Relaxed crystal structures

Mn2SbO6 (P42/mnm), relaxed in r2SCAN:
{"group": "P4_2/mnm", "cell": {"a": 4.564, "c": 8.986}, "sites": [["Sb", "2a", 0, 0, 0], ["Mn", "4e", 0, 0, 0.3334], ["O", "4f", 0.3104, 0.3104, 0], ["O", "8j", 0.3046, 0.3046, 0.3293]]}

V2SbO6 (P42/mnm), relaxed in r2SCAN:
{"group": "P4_2/mnm", "cell": {"a": 4.544, "c": 9.182}, "sites": [["Sb", "2a", 0, 0, 0], ["V", "4e", 0, 0, 0.3334], ["O", "4f", 0.3082, 0.3082, 0], ["O", "8j", 0.3017, 0.3017, 0.3325]]}

Mn2VO6 (P42/mnm), relaxed in r2SCAN:
{"group": "P4_2/mnm", "cell": {"a": 4.436, "c": 8.574}, "sites": [["V", "2a", 0, 0, 0], ["Mn", "4e", 0, 0, 0.3318], ["O", "4f", 0.3048, 0.3048, 0], ["O", "8j", 0.3022, 0.3022, 0.3318]]}

Mn2NbO6 (P42/mnm), relaxed in r2SCAN:
{"group": "P4_2/mnm", "cell": {"a": 4.599, "c": 8.761}, "sites": [["Nb", "2a", 0, 0, 0], ["Mn", "4e", 0, 0, 0.3332], ["O", "4f", 0.3118, 0.3118, 0], ["O", "8j", 0.3042, 0.3042, 0.3293]]}

FeRh2O6 (P42/mnm), relaxed in r2SCAN:
{"group": "P4_2/mnm", "cell": {"a": 4.421, "c": 9.038}, "sites": [["Fe", "2a", 0, 0, 0], ["Rh", "4e", 0, 0, 0.3326], ["O", "4f", 0.2969, 0.2969, 0], ["O", "8j", 0.3094, 0.3094, 0.3386]]}

FeV2O6 (P42/mnm), relaxed in r2SCAN:
{"group": "P4_2/mnm", "cell": {"a": 4.548, "c": 8.56}, "sites": [["Fe", "2a", 0, 0, 0], ["V", "4e", 0, 0, 0.3318], ["O", "4f", 0.3105, 0.3105, 0], ["O", "8j", 0.297, 0.297, 0.3231]]}

FeMo2O6 (P42/mnm), relaxed in r2SCAN:
{"group": "P4_2/mnm", "cell": {"a": 4.715, "c": 8.664}, "sites": [["Fe", "2a", 0, 0, 0], ["Mo", "4e", 0, 0, 0.3499], ["O", "4f", 0.2817, 0.2817, 0], ["O", "8j", 0.2872, 0.2872, 0.3268]]}

NbV2O6 (Pmn21), relaxed in PBE+U:
{"group": "Pmn2_1", "cell": {"a": 9.103, "b": 4.661, "c": 4.651}, "sites": [["Nb", "2a", 0, 0.2143, 0], ["V", "4b", 0.1655, 0.7256, 0.4973], ["O", "2a", 0, 0.558, 0.291], ["O", "2a", 0, 0.9433, 0.6835], ["O", "4b", 0.1651, 0.4504, 0.7868], ["O", "4b", 0.1669, 0.0539, 0.1892]]}
